Relaxed structures from a DFT study of the (10-13)[1-210] symmetric tilt grain boundary in hcp Hf

They can include metastable forms and reference structures, such as a clean host or a free molecule. Learned potentials proposed many of the starting structures, and made any amorphous part.

One form of the boundary (Hf36), relaxed in r2SCAN:
{"group": "Cmcm", "cell": {"a": 3.198, "b": 19.445, "c": 26.257}, "sites": [["Hf", "4c", 0, 0.0856, 0.25], ["Hf", "4c", 0, 0.3191, 0.25], ["Hf", "8f", 0, 0.0465, 0.5774], ["Hf", "8f", 0, 0.0644, 0.6914], ["Hf", "8f", 0, 0.182, 0.0873], ["Hf", "8f", 0, 0.1965, 0.5306], ["Hf", "8f", 0, 0.2943, 0.6904], ["Hf", "8f", 0, 0.3289, 0.1323], ["Hf", "8f", 0, 0.4255, 0.5234], ["Hf", "8f", 0, 0.4383, 0.6422]]}

One form of the boundary (Hf36), relaxed in r2SCAN:
{"group": "Cmcm", "cell": {"a": 3.198, "b": 19.445, "c": 26.257}, "sites": [["Hf", "4c", 0, 0.1809, 0.25], ["Hf", "4c", 0, 0.4145, 0.25], ["Hf", "8f", 0, 0.0617, 0.6422], ["Hf", "8f", 0, 0.0745, 0.5234], ["Hf", "8f", 0, 0.1711, 0.1323], ["Hf", "8f", 0, 0.2057, 0.6904], ["Hf", "8f", 0, 0.3035, 0.5306], ["Hf", "8f", 0, 0.318, 0.0873], ["Hf", "8f", 0, 0.4356, 0.6914], ["Hf", "8f", 0, 0.4535, 0.5774]]}

One form of the boundary (Hf36), relaxed in r2SCAN:
{"group": "Cmc2_1", "cell": {"a": 3.198, "b": 19.445, "c": 26.06}, "sites": [["Hf", "4a", 0, 0.0459, 0.3351], ["Hf", "4a", 0, 0.0498, 0.9951], ["Hf", "4a", 0, 0.0619, 0.112], ["Hf", "4a", 0, 0.0803, 0.6667], ["Hf", "4a", 0, 0.1788, 0.5038], ["Hf", "4a", 0, 0.1859, 0.8313], ["Hf", "4a", 0, 0.1913, 0.3837], ["Hf", "4a", 0, 0.1982, 0.9494], ["Hf", "4a", 0, 0.2954, 0.2268], ["Hf", "4a", 0, 0.2956, 0.107], ["Hf", "4a", 0, 0.313, 0.6662], ["Hf", "4a", 0, 0.3255, 0.5488], ["Hf", "4a", 0, 0.3279, 0.7849], ["Hf", "4a", 0, 0.4241, 0.3948], ["Hf", "4a", 0, 0.4291, 0.9391], ["Hf", "4a", 0, 0.4306, 0.2782], ["Hf", "4a", 0, 0.4404, 0.061], ["Hf", "4a", 0, 0.4545, 0.7118]]}

The cleaved cell (Hf36, net moment 0.5 μB), relaxed in r2SCAN:
36
Lattice="3.1985 0 0 -1.5992 9.7223 0 0 0 39.257" pbc="T T F"
Hf -0.002 1.257 7.332
Hf -0.002 5.514 7.57
Hf -0.002 8.606 8.605
Hf 1.597 3.289 8.905
Hf 1.597 6.199 9.999
Hf -0.002 0.849 10.306
Hf -0.002 3.837 11.542
Hf -0.002 8.297 11.74
Hf 1.597 1.474 12.973
Hf 1.597 5.924 13.144
Hf 1.597 8.838 14.376
Hf -0.002 3.565 14.628
Hf -0.002 6.427 15.814
Hf 1.597 1.229 16.081
Hf 1.597 4.029 17.344
Hf 1.597 8.499 17.372
Hf -0.002 1.691 18.907
Hf -0.002 6.231 18.908
Hf 1.597 8.5 20.445
Hf 1.597 4.032 20.471
Hf 1.597 1.233 21.736
Hf -0.002 6.419 21.995
Hf -0.002 3.566 23.183
Hf 1.597 8.851 23.434
Hf 1.597 5.921 24.666
Hf 1.597 1.472 24.861
Hf -0.002 8.305 26.081
Hf -0.002 3.832 26.293
Hf -0.002 0.941 27.509
Hf 1.597 6.209 27.717
Hf 1.597 3.212 28.955
Hf -0.002 8.563 29.25
Hf -0.002 5.657 30.348
Hf -0.002 1.248 30.647
Hf 1.597 7.884 31.68
Hf 1.597 3.618 31.925

The cleaved cell (Hf36, net moment 1.1 μB), relaxed in r2SCAN:
36
Lattice="3.1985 0 0 -1.5992 9.7223 0 0 0 39.257" pbc="T T F"
Hf 1.597 3.529 6.776
Hf -0.002 1.303 8.114
Hf -0.002 5.589 8.276
Hf -0.002 8.559 9.525
Hf 1.597 3.276 9.745
Hf 1.597 6.219 10.897
Hf -0.002 0.883 11.097
Hf -0.002 3.82 12.394
Hf -0.002 8.284 12.576
Hf 1.597 1.474 13.816
Hf 1.597 5.917 13.994
Hf 1.597 8.835 15.236
Hf -0.002 3.555 15.477
Hf -0.002 6.419 16.664
Hf 1.597 1.223 16.933
Hf 1.597 4.023 18.195
Hf 1.597 8.495 18.227
Hf -0.002 1.681 19.761
Hf -0.002 6.226 19.757
Hf 1.597 4.024 21.32
Hf 1.597 8.491 21.299
Hf 1.597 1.225 22.582
Hf -0.002 6.41 22.847
Hf -0.002 3.564 24.031
Hf 1.597 8.827 24.3
Hf 1.597 5.925 25.517
Hf 1.597 1.462 25.693
Hf -0.002 8.291 26.913
Hf -0.002 3.836 27.146
Hf -0.002 0.954 28.317
Hf 1.597 6.14 28.692
Hf 1.597 3.263 29.774
Hf -0.002 8.602 30.046
Hf -0.002 5.727 31.256
Hf -0.002 1.164 31.414
Hf 1.597 8.003 32.481
